Relaxed surfaces of VNbF6 (P-1)

Miller indices refer to the conventional cell with roughly a = 5.3 Å, b = 5.4 Å, c = 5.6 Å, alpha = 63.5°, beta = 64.2°, gamma = 62.5°. A slab's termination, or an adsorbate's site, needn't be the most stable one. Unless it was free, the lattice is the bulk crystal's, which may come from another functional.

A (110) slab (18 F, 3 Nb and 3 V atoms, net moment 12 μB), relaxed in r2SCAN:
24
Lattice="5.5278 0 0 -0.1075 5.4056 0 0 0 26.3347" pbc="T T F"
F 5.021 4.976 7.458
F 0.518 1.841 8.848
F 3.322 1.184 8.995
Nb 5.036 0.13 9.231
V 2.196 2.824 9.4
F 1.13 4.533 9.6
F 3.894 3.859 9.735
F 4.942 0.596 11.174
F 1.874 2.238 11.274
F 2.981 4.512 12.64
F 0.233 3.955 12.946
V 4.701 0.202 13.167
Nb 1.883 2.905 13.167
F 3.534 1.855 13.389
F 0.785 1.298 13.695
F 1.892 3.572 15.061
F 4.352 5.214 15.16
F 5.4 1.951 16.6
F 2.636 1.277 16.734
V 1.57 2.986 16.934
Nb 4.366 0.274 17.103
F 0.444 4.626 17.34
F 3.249 3.969 17.487
F 4.273 0.834 18.877
